Relaxed point defects in GaMn6Co5 (Cm)

Each is one defect in a periodic cell, named by the atoms that it adds and removes. Nearby atoms may have rearranged, and its site needn't be the most stable one. Unless it was free, the lattice is the bulk crystal's, which may come from another functional.

One Co vacancy (Co29Ga6Mn36, net moment 109.9 μB), relaxed in r2SCAN:
71
Lattice="6.102 6.0746 -5.7829 12.204 0 -11.5657 -0.0087 0 -11.5749" pbc="T T T"
Co 14.242 4.055 -24.588
Mn 14.208 2.03 -23.198
Co 12.219 2.028 -21.667
Mn 14.277 4.056 -21.652
Mn 12.147 0 -20.239
Mn 10.206 2.026 -20.224
Mn 12.153 4.049 -20.225
Co 10.128 0 -18.823
Co 8.14 2.02 -18.805
Co 12.216 2.022 -18.83
Co 10.15 4.045 -18.798
Co 14.24 4.057 -18.769
Mn 8.119 0 -17.416
Ga 12.128 0 -17.39
Mn 10.225 2.011 -17.386
Mn 8.106 4.044 -17.415
Ga 12.151 4.03 -17.374
Co 6.119 0 -15.879
Co 10.129 0 -15.89
Mn 8.175 2.019 -15.869
Co 12.226 2.029 -15.885
Co 6.117 4.046 -15.885
Co 10.126 4.034 -15.916
Mn 14.33 3.989 -15.879
Mn 12.172 4.082 -14.461
Mn 4.108 0 -14.438
Mn 8.137 0 -14.382
Mn 12.145 0 -14.443
Mn 6.051 2.025 -14.442
Mn 10.212 2.029 -14.43
Mn 4.104 4.049 -14.441
Mn 8.14 4.043 -14.397
Co 2.027 0 -13.018
Co 6.108 0 -13.039
Co 10.126 0 -13.013
Co 4.048 2.029 -13.015
Co 8.138 2.018 -12.986
Co 12.222 2.032 -13.046
Co 6.114 4.053 -13.047
Co 10.148 4.052 -13.027
Mn 4.069 0 -11.632
Mn 8.09 0 -11.568
Ga 12.128 0 -11.605
Ga 6.049 2.044 -11.591
Mn 10.236 2.03 -11.596
Ga 12.138 4.047 -11.594
Mn 4.123 4.063 -11.603
Mn 8.127 4.063 -11.628
Mn 2.07 0 -10.091
Co 10.127 0 -10.107
Co 4.024 2.041 -10.133
Mn 8.228 2.086 -10.096
Co 6.124 4.045 -10.102
Co 10.148 4.062 -10.102
Mn 6.07 1.993 -8.678
Mn 4.117 0 -8.633
Mn 8.094 0 -8.635
Mn 2.038 2.031 -8.614
Mn 4.11 4.046 -8.647
Mn 8.145 4.053 -8.608
Co 6.12 4.043 -7.264
Co 2.044 0 -7.236
Co 6.113 0 -7.221
Co 4.046 2.023 -7.244
Mn 4.131 0 -5.807
Mn 2.025 2.011 -5.845
Ga 6.036 2.028 -5.811
Mn 4.134 4.045 -5.814
Mn 2.073 0 -4.302
Co 4.046 2.012 -4.319
Mn 2.043 2.022 -2.826
